Relaxed structures from a DFT study of S on C's site at the C core of the basal 30° Shockley partial in SiC (P63mc)

They can include metastable forms and reference structures, such as a clean host or a free molecule. Learned potentials proposed many of the starting structures, and made any amorphous part.

The defect in the dipole's cell (C447SSi448, charge -2), relaxed in r2SCAN:
896
Lattice="19.1785 -20.1684 -0.681 18.2296 20.1684 0.7312 0 0 12.3107" pbc="T T T"
Si 12.047 0.357 0.04
Si 20.824 -2.2 0.13
C 15.416 -0.333 0.065
C 17.26 -17.957 0.189
Si 20.82 -17.332 0.192
C 20.88 -15.44 0.25
C 20.901 -5.354 0.24
Si 19.11 -4.731 0.226
C 19.06 -2.836 0.154
C 24.434 -2.801 0.184
Si 15.501 -2.223 0.182
Si 26.21 -2.138 0.196
C 15.548 -15.435 0.288
Si 19.107 -14.813 0.261
C 19.141 -12.914 0.297
C 24.497 -12.917 0.319
Si 15.587 -12.292 0.329
Si 20.925 -12.29 0.296
C 15.594 -10.405 0.325
C 20.932 -10.396 0.304
Si 17.371 -9.775 0.303
Si 22.714 -9.763 0.324
C 17.364 -7.881 0.282
C 22.707 -7.86 0.316
Si 15.586 -7.265 0.297
Si 20.921 -7.246 0.283
C 15.567 -5.379 0.267
Si 13.788 -4.762 0.306
Si 24.476 -4.697 0.277
C 13.749 -2.87 0.26
C 13.807 -12.905 0.369
C 10.257 -10.392 0.428
C 26.287 -10.401 0.384
Si 12.038 -9.777 0.376
Si 28.07 -9.77 0.45
C 12.034 -7.893 0.355
Si 10.255 -7.284 0.415
Si 26.285 -7.213 0.39
C 10.253 -5.401 0.427
C 26.282 -5.3 0.357
C 28.066 -7.857 0.475
Si 8.461 -4.805 0.506
Si 29.893 -4.701 0.541
Si 10.251 -2.533 0.452
C 31.671 -5.353 0.594
C 8.464 -2.919 0.563
C 29.937 -2.804 0.601
Si 4.99 -2.215 0.648
C 3.213 -2.845 0.662
Si 31.75 -2.191 0.688
C 5.062 -0.322 0.738
Si 8.333 0.382 0.718
S 10.25 -0.426 0.818
C 31.874 -0.299 0.835
Si 3.307 0.319 0.767
Si 35.41 0.324 0.835
Si 30.14 0.346 0.909
C 3.411 2.207 0.868
Si 6.989 2.834 0.938
C 8.781 2.178 0.995
C 30.198 2.242 1.025
Si 33.733 2.844 0.961
C 7.069 4.714 0.999
Si 5.282 5.349 0.966
Si 7.109 7.861 1.044
Si 28.48 2.971 1.142
Si 10.69 5.291 1.123
Si 32.017 5.37 1.072
C 10.691 7.209 1.126
C 28.488 4.827 1.164
Si 26.711 5.419 1.242
C 26.709 7.297 1.234
Si 12.471 7.85 1.205
Si 28.49 7.902 1.175
C 12.464 9.752 1.214
Si 24.926 10.399 1.228
C 24.927 12.281 1.223
Si 12.47 12.922 1.245
C 24.999 2.252 1.314
C 12.5 4.686 1.256
C 23.183 4.753 1.321
Si 16.079 5.348 1.324
Si 21.406 5.372 1.341
C 16.054 7.244 1.282
C 21.385 7.264 1.309
Si 17.828 7.875 1.303
Si 23.155 7.896 1.285
C 17.818 9.764 1.291
C 23.149 9.776 1.266
Si 14.247 10.388 1.259
Si 19.596 10.399 1.291
C 14.251 12.288 1.279
C 19.601 12.291 1.298
Si 17.824 12.915 1.306
Si 23.156 12.91 1.269
C 17.848 14.803 1.337
C 23.171 14.793 1.299
Si 16.076 15.437 1.336
Si 21.405 15.432 1.335
Si 25.078 0.353 1.436
C 14.355 2.186 1.415
C 19.713 2.216 1.424
Si 12.529 2.795 1.355
Si 17.924 2.836 1.421
Si 23.226 2.865 1.37
C 17.869 4.726 1.355
C 16.125 17.331 1.397
Si 17.914 17.966 1.414
C 23.348 -0.298 1.524
Si 19.817 0.32 1.53
C 17.99 19.858 1.492
C 18.072 -0.323 1.567
Si 14.53 0.29 1.607
C 19.919 -17.959 1.717
Si 18.159 -17.327 1.737
C 16.403 -2.85 1.724
C 21.736 -2.824 1.692
Si 18.159 -2.212 1.681
Si 23.506 -2.182 1.688
C 12.79 -0.364 1.69
C 18.209 -15.438 1.795
Si 16.444 -14.809 1.827
Si 21.783 -14.811 1.8
C 21.816 -12.911 1.835
Si 18.253 -12.294 1.84
C 18.261 -10.403 1.841
Si 20.04 -9.77 1.84
C 14.704 -7.893 1.846
C 20.033 -7.872 1.823
Si 18.251 -7.256 1.815
C 18.231 -5.367 1.777
C 23.584 -5.335 1.818
Si 16.448 -4.743 1.789
Si 21.786 -4.719 1.773
C 27.206 -2.722 1.815
Si 12.871 -2.256 1.808
C 16.471 -12.913 1.86
Si 12.926 -12.28 1.917
Si 23.604 -12.292 1.857
C 12.929 -10.4 1.907
C 23.609 -10.393 1.871
Si 14.708 -9.78 1.868
Si 25.393 -9.761 1.914
C 25.388 -7.848 1.919
Si 12.927 -7.286 1.884
Si 23.599 -7.231 1.86
C 12.921 -5.411 1.868
Si 27.192 -4.655 1.902
Si 9.365 -9.777 1.975
C 9.362 -7.899 1.96
Si 7.586 -7.282 2.026
Si 28.965 -7.225 2.031
C 28.975 -5.32 2.049
Si 11.148 -4.821 1.977
C 11.131 -2.943 2.007
C 7.589 -5.408 2.054
Si 5.826 -4.752 2.109
Si 7.624 -2.251 2.143
Si 29.051 -2.159 2.142
Si 32.578 -4.723 2.157
C 5.853 -2.861 2.17
C 32.627 -2.827 2.225
Si 2.339 -2.205 2.214
Si 34.425 -2.2 2.263
C 7.677 -0.353 2.277
C 2.408 -0.313 2.289
Si 0.655 0.323 2.312
Si 5.929 0.306 2.316
Si 27.635 0.551 2.346
C 34.511 -0.308 2.363
Si 32.756 0.331 2.4
C 6.088 2.192 2.449
Si 4.317 2.836 2.431
C 29.271 -0.295 2.454
C 32.838 2.218 2.495
C 4.379 4.725 2.489
Si 9.767 2.738 2.624
Si 31.09 2.861 2.566
C 9.785 4.651 2.63
C 31.122 4.75 2.616
Si 7.993 5.317 2.564
C 8.007 7.227 2.589
C 27.618 2.369 2.705
Si 29.371 5.415 2.696
C 29.377 7.294 2.706
Si 9.792 7.847 2.655
C 9.787 9.754 2.679
Si 11.568 10.391 2.743
Si 25.852 2.918 2.825
C 25.826 4.791 2.799
Si 13.397 5.329 2.797
Si 24.055 5.396 2.845
C 13.377 7.23 2.759
C 18.723 7.255 2.848
C 24.043 7.282 2.822
Si 15.155 7.864 2.809
Si 20.494 7.884 2.845
Si 25.819 7.902 2.779
C 15.144 9.757 2.804
C 20.486 9.77 2.829
C 25.815 9.777 2.76
Si 16.924 10.393 2.827
Si 22.262 10.403 2.809
C 11.568 12.299 2.769
C 16.93 12.289 2.84
C 22.266 12.29 2.81
Si 15.15 12.914 2.828
Si 20.493 12.916 2.838
C 11.602 2.126 2.875
C 22.36 2.23 2.928
Si 15.248 2.824 2.945
Si 20.583 2.848 2.949
C 15.195 4.713 2.864
C 20.53 4.736 2.892
Si 18.748 5.361 2.887
C 15.174 14.805 2.86
C 20.512 14.8 2.869
Si 18.744 15.437 2.886
C 18.787 17.329 2.943
C 26.055 -0.248 2.99
Si 22.453 0.335 3.044
C 17.05 2.205 2.97
C 15.45 -0.34 3.138
C 20.71 -0.312 3.088
Si 17.18 0.31 3.091
C 19.06 -2.837 3.234
Si 20.823 -2.2 3.21
C 17.26 -17.956 3.266
Si 20.817 -17.331 3.271
C 20.879 -15.439 3.328
Si 19.106 -14.812 3.34
C 15.577 -5.384 3.345
C 20.901 -5.355 3.319
Si 19.111 -4.732 3.305
C 13.771 -2.881 3.333
C 24.451 -2.788 3.261
Si 15.516 -2.228 3.259
Si 26.238 -2.118 3.28
Si 11.798 0.238 3.26
C 15.548 -15.435 3.365
C 13.807 -12.906 3.446
C 19.14 -12.913 3.375
C 24.499 -12.922 3.397
Si 15.588 -12.294 3.407
Si 20.924 -12.291 3.375
C 15.595 -10.408 3.402
C 20.932 -10.397 3.382
Si 17.372 -9.777 3.381
Si 22.714 -9.764 3.403
C 12.035 -7.902 3.433
C 17.368 -7.883 3.36
C 22.707 -7.862 3.395
Si 15.59 -7.269 3.375
Si 20.921 -7.246 3.361
C 26.284 -5.3 3.433
Si 13.799 -4.771 3.385
Si 24.482 -4.691 3.354
C 10.256 -10.393 3.506
C 26.287 -10.402 3.462
Si 12.039 -9.782 3.454
Si 28.07 -9.77 3.527
Si 10.251 -7.304 3.493
Si 26.285 -7.213 3.467
C 10.246 -5.441 3.505
C 28.067 -7.856 3.552
Si 8.476 -4.795 3.588
Si 29.892 -4.702 3.623
C 8.472 -2.918 3.647
Si 10.236 -2.335 3.608
C 31.67 -5.353 3.673
C 3.205 -2.847 3.739
C 29.933 -2.806 3.691
Si 4.978 -2.217 3.729
Si 31.745 -2.187 3.772
C 5.028 -0.324 3.819
Si 3.288 0.32 3.845
C 31.854 -0.296 3.932
Si 8.57 0.265 3.868
Si 35.411 0.325 3.912
C 3.405 2.207 3.949
Si 30.1 0.353 4.005
Si 7.014 2.804 4.024
Si 33.733 2.845 4.038
Si 5.29 5.341 4.045
C 10.213 -0.515 4.142
C 8.8 2.14 4.085
C 30.201 2.24 4.109
C 7.076 4.698 4.077
Si 32.017 5.37 4.149
Si 7.109 7.86 4.123
Si 28.474 2.927 4.229
C 28.484 4.802 4.246
Si 10.694 5.293 4.198
C 10.692 7.21 4.203
C 12.503 4.683 4.322
Si 26.713 5.412 4.32
C 26.709 7.293 4.312
Si 12.472 7.851 4.282
Si 28.488 7.902 4.253
C 12.465 9.753 4.291
C 23.149 9.775 4.343
Si 14.247 10.389 4.337
Si 24.926 10.398 4.307
C 24.926 12.279 4.303
Si 12.47 12.921 4.323
Si 23.155 12.909 4.347
C 24.998 2.261 4.389
Si 12.534 2.786 4.412
Si 23.227 2.866 4.445
C 17.869 4.726 4.433
C 23.182 4.754 4.399
Si 16.079 5.347 4.401
Si 21.406 5.372 4.418
C 16.054 7.244 4.359
C 21.384 7.264 4.386
Si 17.828 7.875 4.38
Si 23.154 7.896 4.362
C 17.818 9.764 4.368
Si 19.596 10.399 4.369
C 14.251 12.289 4.357
C 19.601 12.291 4.376
Si 17.824 12.915 4.384
C 17.848 14.802 4.415
C 23.168 14.79 4.377
Si 16.076 15.437 4.414
Si 21.402 15.431 4.413
Si 25.116 0.369 4.497
C 14.364 2.188 4.483
C 19.713 2.216 4.503
Si 17.924 2.836 4.5
C 16.125 17.33 4.474
Si 17.913 17.966 4.492
C 23.367 -0.289 4.586
Si 14.549 0.292 4.649
Si 19.815 0.32 4.612
C 17.988 19.858 4.569
C 12.857 -0.376 4.721
C 18.07 -0.323 4.652
C 19.917 -17.959 4.796
Si 18.157 -17.328 4.815
C 16.405 -2.85 4.807
C 21.739 -2.821 4.768
Si 18.16 -2.212 4.762
Si 23.51 -2.174 4.761
C 18.209 -15.438 4.873
Si 16.443 -14.809 4.905
Si 21.784 -14.811 4.878
C 16.471 -12.913 4.939
C 21.817 -12.911 4.913
Si 18.253 -12.294 4.918
Si 23.606 -12.296 4.934
C 18.261 -10.403 4.92
C 23.61 -10.396 4.949
Si 14.71 -9.783 4.946
Si 20.04 -9.77 4.918
C 14.709 -7.899 4.923
C 20.033 -7.873 4.902
Si 18.251 -7.257 4.893
Si 23.599 -7.231 4.936
C 12.934 -5.429 4.941
C 18.232 -5.368 4.856
C 23.586 -5.335 4.892
Si 16.449 -4.744 4.869
Si 21.788 -4.718 4.85
C 27.197 -2.733 4.896
Si 12.883 -2.269 4.873
Si 12.927 -12.28 4.995
C 12.93 -10.402 4.986
Si 25.394 -9.761 4.992
C 9.36 -7.904 5.043
C 25.389 -7.847 4.996
Si 12.933 -7.295 4.96
Si 11.158 -4.848 5.023
Si 27.189 -4.659 4.981
C 11.174 -3.019 5.024
Si 9.364 -9.779 5.056
Si 7.587 -7.279 5.104
Si 28.964 -7.227 5.109
C 7.589 -5.405 5.129
C 28.972 -5.324 5.127
Si 5.825 -4.753 5.186
Si 32.58 -4.724 5.234
C 5.838 -2.868 5.245
Si 7.601 -2.244 5.212
Si 29.022 -2.148 5.221
C 32.632 -2.831 5.301
Si 2.337 -2.206 5.294
Si 34.428 -2.2 5.34
C 7.606 -0.358 5.321
C 2.402 -0.314 5.372
C 34.519 -0.308 5.438
Si 0.651 0.323 5.392
Si 5.913 0.305 5.38
C 29.158 -0.264 5.515
Si 32.769 0.333 5.469
C 6.088 2.188 5.526
Si 4.322 2.834 5.508
C 32.842 2.22 5.572
Si 31.094 2.863 5.641
C 4.381 4.723 5.567
Si 8.001 5.308 5.639
Si 9.797 2.734 5.688
C 9.795 4.65 5.705
C 31.123 4.751 5.693
C 8.009 7.222 5.666
Si 9.793 7.846 5.732
C 27.589 2.372 5.779
Si 29.372 5.417 5.765
C 13.376 7.229 5.835
C 29.378 7.295 5.781
C 9.787 9.754 5.756
C 25.814 9.775 5.838
Si 11.568 10.391 5.821
C 11.568 12.298 5.847
C 10.247 -0.523 5.904
C 11.643 2.149 5.941
Si 25.838 2.928 5.9
C 15.194 4.713 5.941
C 25.82 4.797 5.878
Si 13.395 5.326 5.872
Si 24.052 5.399 5.923
C 18.723 7.254 5.926
C 24.041 7.283 5.9
Si 15.154 7.864 5.886
Si 20.495 7.884 5.923
Si 25.818 7.901 5.856
C 15.144 9.757 5.882
C 20.486 9.769 5.907
Si 16.924 10.393 5.905
Si 22.262 10.402 5.888
C 16.93 12.289 5.918
C 22.266 12.29 5.889
Si 15.151 12.914 5.906
Si 20.492 12.915 5.916
C 15.176 14.804 5.937
C 20.512 14.799 5.948
C 25.949 -0.286 6.045
C 17.046 2.205 6.048
C 22.364 2.23 6.006
Si 15.244 2.822 6.019
Si 20.584 2.847 6.027
C 20.53 4.736 5.969
Si 18.749 5.36 5.965
Si 18.743 15.436 5.964
C 18.785 17.328 6.021
Si 22.465 0.335 6.114
Si 27.59 0.554 6.143
C 15.427 -0.334 6.219
C 20.718 -0.312 6.165
Si 11.881 0.256 6.178
Si 17.165 0.31 6.174
C 17.259 -17.957 6.346
Si 20.819 -17.332 6.348
C 19.062 -2.836 6.313
C 24.434 -2.801 6.34
Si 15.507 -2.223 6.337
Si 20.826 -2.2 6.288
C 15.548 -15.435 6.444
C 20.88 -15.44 6.406
Si 19.107 -14.813 6.417
C 17.366 -7.882 6.439
Si 20.921 -7.246 6.439
C 15.573 -5.382 6.423
C 20.902 -5.354 6.397
Si 19.112 -4.731 6.383
Si 24.476 -4.697 6.433
C 13.765 -2.874 6.415
Si 26.21 -2.138 6.351
C 13.806 -12.906 6.525
C 19.141 -12.914 6.453
C 24.503 -12.927 6.474
Si 15.587 -12.293 6.486
Si 20.925 -12.292 6.452
C 15.594 -10.407 6.482
C 20.933 -10.397 6.46
C 26.288 -10.403 6.54
Si 12.038 -9.78 6.533
Si 17.371 -9.776 6.459
Si 22.715 -9.765 6.48
C 12.035 -7.9 6.511
C 22.708 -7.861 6.472
Si 15.588 -7.267 6.452
Si 26.285 -7.213 6.546
C 26.282 -5.3 6.513
Si 13.793 -4.764 6.461
Si 10.262 -2.323 6.504
C 10.257 -10.394 6.586
Si 28.07 -9.77 6.605
C 28.066 -7.857 6.63
Si 10.252 -7.294 6.572
C 10.249 -5.43 6.574
C 31.671 -5.353 6.75
Si 8.482 -4.781 6.657
Si 29.894 -4.701 6.696
C 8.489 -2.904 6.7
C 3.206 -2.848 6.818
C 29.937 -2.804 6.757
Si 4.981 -2.216 6.806
Si 31.75 -2.191 6.843
Si 8.664 0.232 6.794
C 5.03 -0.325 6.895
Si 3.294 0.318 6.925
C 31.874 -0.299 6.991
Si 35.408 0.324 6.992
C 3.408 2.206 7.026
Si 30.14 0.346 7.065
C 8.844 2.11 7.147
Si 7.04 2.779 7.093
Si 33.732 2.844 7.117
Si 5.297 5.333 7.121
C 30.198 2.242 7.181
C 7.088 4.683 7.152
Si 32.016 5.37 7.228
Si 7.111 7.857 7.199
Si 28.48 2.971 7.298
C 28.488 4.827 7.32
Si 10.696 5.293 7.276
C 10.692 7.211 7.28
Si 28.489 7.901 7.331
C 12.504 4.691 7.402
Si 26.71 5.418 7.397
C 16.054 7.244 7.436
C 26.708 7.296 7.39
Si 12.472 7.851 7.359
Si 23.154 7.896 7.441
C 12.465 9.752 7.369
C 17.818 9.764 7.446
C 23.149 9.776 7.422
Si 14.247 10.388 7.414
Si 19.595 10.399 7.447
Si 24.926 10.399 7.385
C 14.251 12.289 7.434
C 24.927 12.28 7.381
Si 12.47 12.921 7.401
Si 23.156 12.91 7.425
C 24.999 2.252 7.47
Si 12.534 2.794 7.488
Si 23.226 2.865 7.526
C 17.868 4.725 7.51
C 23.183 4.753 7.477
Si 16.078 5.347 7.478
Si 21.406 5.372 7.497
C 21.385 7.264 7.465
Si 17.828 7.875 7.458
C 19.601 12.291 7.454
Si 17.824 12.915 7.462
C 17.848 14.802 7.493
C 23.169 14.79 7.456
Si 16.076 15.437 7.492
Si 21.404 15.431 7.491
Si 25.079 0.352 7.592
C 14.357 2.192 7.562
C 19.711 2.215 7.579
Si 17.922 2.836 7.576
C 16.124 17.331 7.553
Si 17.912 17.966 7.571
C 18.067 -0.323 7.726
C 23.348 -0.298 7.681
Si 14.486 0.295 7.72
Si 19.814 0.32 7.688
C 17.986 19.858 7.651
C 21.736 -2.824 7.849
Si 18.157 -2.212 7.839
Si 23.506 -2.182 7.844
C 12.742 -0.354 7.782
C 19.919 -17.959 7.873
Si 18.159 -17.328 7.892
C 18.23 -5.366 7.934
Si 16.446 -4.741 7.945
Si 21.787 -4.719 7.93
C 16.4 -2.848 7.884
Si 12.844 -2.239 7.938
C 18.209 -15.438 7.95
Si 16.444 -14.808 7.982
Si 21.788 -14.815 7.954
C 16.472 -12.913 8.017
C 21.818 -12.914 7.99
Si 18.253 -12.293 7.996
Si 23.607 -12.298 8.01
C 18.261 -10.402 7.998
C 23.61 -10.397 8.025
Si 14.706 -9.777 8.024
Si 20.04 -9.77 7.995
C 14.701 -7.888 8
C 20.032 -7.872 7.979
Si 12.922 -7.275 8.036
Si 18.25 -7.255 7.971
Si 23.599 -7.232 8.015
C 12.911 -5.398 8.017
C 23.585 -5.335 7.974
C 27.206 -2.723 7.971
Si 12.926 -12.279 8.074
C 12.929 -10.4 8.064
Si 9.365 -9.775 8.133
Si 25.394 -9.762 8.069
C 9.362 -7.898 8.12
C 25.388 -7.848 8.074
Si 11.135 -4.777 8.082
Si 27.192 -4.655 8.058
C 11.112 -2.9 8.07
Si 7.589 -7.272 8.179
Si 28.965 -7.226 8.187
C 7.596 -5.399 8.203
C 28.975 -5.32 8.204
Si 5.833 -4.747 8.26
Si 32.578 -4.723 8.313
C 5.86 -2.86 8.316
Si 7.641 -2.237 8.274
Si 29.051 -2.159 8.297
C 7.712 -0.356 8.346
C 32.626 -2.828 8.381
Si 2.34 -2.206 8.371
Si 34.425 -2.2 8.42
C 2.405 -0.315 8.449
Si 5.973 0.295 8.421
C 34.51 -0.308 8.52
Si 0.654 0.322 8.47
Si 27.635 0.551 8.502
C 29.271 -0.295 8.609
Si 32.756 0.331 8.556
C 6.104 2.18 8.595
Si 4.332 2.827 8.582
C 4.386 4.718 8.643
C 32.838 2.218 8.651
Si 31.09 2.861 8.722
Si 8.002 5.306 8.715
C 8.009 7.222 8.743
Si 9.794 2.722 8.763
C 9.793 4.647 8.78
C 31.122 4.75 8.772
Si 9.792 7.846 8.809
C 9.787 9.754 8.834
C 27.618 2.369 8.861
Si 13.396 5.331 8.948
Si 29.371 5.415 8.852
C 13.377 7.232 8.914
C 29.377 7.294 8.863
Si 25.819 7.902 8.934
C 25.815 9.777 8.916
Si 11.568 10.39 8.899
C 11.568 12.298 8.925
C 11.638 2.165 9.021
Si 25.852 2.918 8.981
C 15.194 4.713 9.018
C 20.529 4.736 9.047
C 25.826 4.791 8.954
Si 18.747 5.36 9.042
Si 24.055 5.396 9
C 18.722 7.254 9.004
C 24.044 7.282 8.977
Si 15.154 7.864 8.964
Si 20.494 7.884 9.001
C 15.144 9.757 8.96
C 20.486 9.77 8.984
Si 16.924 10.393 8.982
Si 22.261 10.403 8.965
C 16.929 12.289 8.995
C 22.265 12.29 8.967
Si 15.15 12.914 8.983
Si 20.493 12.916 8.994
C 15.174 14.805 9.016
C 20.512 14.8 9.025
Si 18.744 15.436 9.042
C 26.056 -0.248 9.146
C 17.045 2.205 9.125
C 22.359 2.23 9.083
Si 15.245 2.823 9.094
Si 20.581 2.848 9.104
C 18.787 17.328 9.099
C 20.707 -0.312 9.244
Si 17.157 0.309 9.24
Si 22.452 0.335 9.199
C 15.41 -0.335 9.277
Si 11.791 0.272 9.29
C 17.26 -17.957 9.422
Si 20.822 -17.334 9.423
C 19.058 -2.836 9.391
C 24.451 -2.788 9.416
Si 15.493 -2.223 9.409
Si 20.821 -2.2 9.366
Si 26.238 -2.118 9.436
C 15.549 -15.435 9.52
C 20.882 -15.441 9.483
Si 19.108 -14.814 9.494
C 19.141 -12.914 9.53
Si 20.925 -12.291 9.529
C 20.932 -10.397 9.537
Si 17.37 -9.774 9.536
C 17.363 -7.88 9.515
C 22.707 -7.862 9.549
Si 15.584 -7.263 9.529
Si 20.92 -7.246 9.516
C 15.566 -5.377 9.499
C 20.9 -5.354 9.475
Si 13.785 -4.755 9.533
Si 19.11 -4.731 9.461
Si 24.482 -4.691 9.51
C 13.741 -2.863 9.485
C 13.807 -12.905 9.602
C 24.5 -12.924 9.552
Si 15.587 -12.291 9.562
C 15.593 -10.404 9.558
C 26.288 -10.403 9.617
Si 12.038 -9.775 9.609
Si 22.714 -9.764 9.557
C 12.034 -7.892 9.587
Si 10.255 -7.279 9.642
Si 26.285 -7.213 9.622
C 10.253 -5.406 9.644
C 26.284 -5.301 9.589
Si 10.233 -2.252 9.634
C 10.23 -0.474 9.58
C 10.257 -10.39 9.663
Si 28.07 -9.77 9.682
C 28.067 -7.857 9.707
Si 8.48 -4.772 9.734
C 31.67 -5.353 9.828
Si 29.892 -4.702 9.779
C 8.481 -2.901 9.79
C 29.933 -2.806 9.847
C 3.214 -2.846 9.894
Si 4.994 -2.217 9.875
Si 31.745 -2.187 9.928
Si 8.657 0.255 9.915
C 5.06 -0.326 9.951
Si 3.309 0.316 9.992
C 31.854 -0.296 10.088
Si 35.412 0.324 10.068
C 3.413 2.204 10.099
Si 30.1 0.353 10.16
C 8.819 2.137 10.229
Si 7.03 2.795 10.166
Si 33.733 2.844 10.193
C 7.081 4.693 10.231
Si 5.294 5.336 10.198
C 30.2 2.24 10.265
Si 32.017 5.37 10.305
Si 7.11 7.858 10.275
Si 28.474 2.927 10.385
C 28.484 4.803 10.401
Si 10.693 5.292 10.35
C 10.691 7.21 10.358
Si 12.472 7.85 10.438
Si 28.489 7.905 10.409
C 12.465 9.752 10.447
C 24.998 2.261 10.544
C 12.505 4.696 10.482
Si 26.713 5.413 10.475
C 16.053 7.244 10.515
C 21.385 7.265 10.542
C 26.71 7.294 10.467
Si 17.828 7.875 10.536
Si 23.155 7.897 10.517
C 17.817 9.764 10.524
C 23.149 9.776 10.499
Si 14.247 10.388 10.492
Si 19.595 10.399 10.524
Si 24.926 10.401 10.461
C 14.251 12.288 10.512
C 19.601 12.291 10.532
C 24.928 12.282 10.455
Si 12.47 12.921 10.478
Si 17.825 12.915 10.54
Si 23.157 12.912 10.501
C 23.172 14.793 10.531
C 14.363 2.193 10.641
Si 12.541 2.806 10.55
Si 23.227 2.866 10.6
C 17.867 4.725 10.588
C 23.182 4.754 10.554
Si 16.076 5.346 10.557
Si 21.406 5.373 10.574
C 17.849 14.802 10.571
Si 16.077 15.437 10.569
Si 21.406 15.432 10.567
C 16.126 17.33 10.63
Si 17.914 17.966 10.648
C 23.367 -0.289 10.74
Si 25.116 0.37 10.652
C 19.709 2.215 10.658
Si 17.92 2.835 10.655
C 17.99 19.858 10.727
C 18.056 -0.322 10.802
Si 14.53 0.298 10.799
Si 19.807 0.319 10.764
C 19.922 -17.96 10.95
C 21.739 -2.821 10.923
Si 18.151 -2.211 10.914
Si 23.51 -2.175 10.916
C 12.807 -0.359 10.856
Si 18.16 -17.328 10.97
C 18.21 -15.439 11.027
Si 21.784 -14.811 11.032
Si 18.249 -7.255 11.048
C 18.227 -5.365 11.011
C 23.585 -5.335 11.048
Si 16.442 -4.74 11.022
Si 21.788 -4.718 11.005
C 16.392 -2.846 10.958
Si 12.86 -2.245 11.029
Si 16.444 -14.809 11.06
C 16.471 -12.913 11.094
C 21.817 -12.911 11.067
Si 18.253 -12.293 11.073
Si 23.604 -12.293 11.087
C 12.929 -10.398 11.141
C 18.26 -10.402 11.074
C 23.61 -10.394 11.102
Si 14.707 -9.777 11.101
Si 20.039 -9.769 11.072
Si 25.394 -9.76 11.146
C 14.702 -7.889 11.078
C 20.031 -7.872 11.057
Si 12.924 -7.278 11.114
Si 23.599 -7.231 11.091
C 12.917 -5.401 11.095
Si 27.189 -4.659 11.136
C 27.198 -2.733 11.052
Si 12.927 -12.278 11.15
Si 9.367 -9.77 11.209
C 9.365 -7.888 11.196
C 25.389 -7.847 11.151
Si 11.144 -4.8 11.163
C 11.122 -2.924 11.173
Si 7.587 -7.276 11.255
Si 28.964 -7.227 11.265
C 7.592 -5.403 11.278
C 28.972 -5.324 11.283
Si 5.829 -4.748 11.338
Si 7.628 -2.241 11.35
Si 32.58 -4.725 11.389
C 5.856 -2.859 11.4
Si 2.345 -2.206 11.447
Si 29.022 -2.148 11.377
C 7.671 -0.348 11.442
C 32.632 -2.831 11.456
Si 34.428 -2.2 11.496
C 2.419 -0.314 11.523
Si 0.661 0.322 11.545
Si 5.935 0.305 11.501
C 34.519 -0.308 11.594
Si 32.769 0.333 11.625
C 29.158 -0.264 11.67
C 6.091 2.192 11.671
C 32.842 2.219 11.728
Si 4.322 2.834 11.657
C 4.381 4.724 11.721
Si 9.772 2.736 11.828
Si 31.094 2.863 11.796
C 31.123 4.751 11.848
Si 7.996 5.313 11.791
C 8.008 7.225 11.821
C 27.589 2.372 11.934
C 9.792 4.649 11.86
Si 29.372 5.418 11.92
C 29.378 7.296 11.936
Si 9.792 7.846 11.887
C 9.787 9.754 11.912
C 25.821 4.798 12.034
Si 13.394 5.327 12.031
C 13.376 7.229 11.994
Si 15.154 7.864 12.042
Si 25.819 7.904 12.011
C 15.143 9.757 12.037
C 25.817 9.78 11.992
Si 11.568 10.39 11.977
Si 22.262 10.403 12.042
C 11.568 12.298 12.002
C 22.266 12.291 12.044
C 11.643 2.171 12.096
Si 25.838 2.929 12.055
C 15.192 4.712 12.099
C 20.53 4.736 12.124
Si 18.748 5.36 12.12
Si 24.052 5.4 12.078
C 18.723 7.254 12.081
C 24.043 7.285 12.055
Si 20.495 7.884 12.078
C 20.486 9.77 12.062
Si 16.924 10.393 12.06
C 16.93 12.288 12.073
Si 15.151 12.914 12.061
Si 20.493 12.916 12.071
C 15.175 14.804 12.093
C 20.514 14.801 12.102
Si 18.745 15.437 12.119
C 25.948 -0.286 12.2
C 17.044 2.205 12.206
C 22.363 2.23 12.16
Si 15.243 2.823 12.178
Si 20.583 2.847 12.181
C 18.79 17.329 12.176
C 20.716 -0.312 12.317
Si 17.161 0.31 12.328
Si 22.464 0.335 12.267
Si 27.59 0.554 12.298
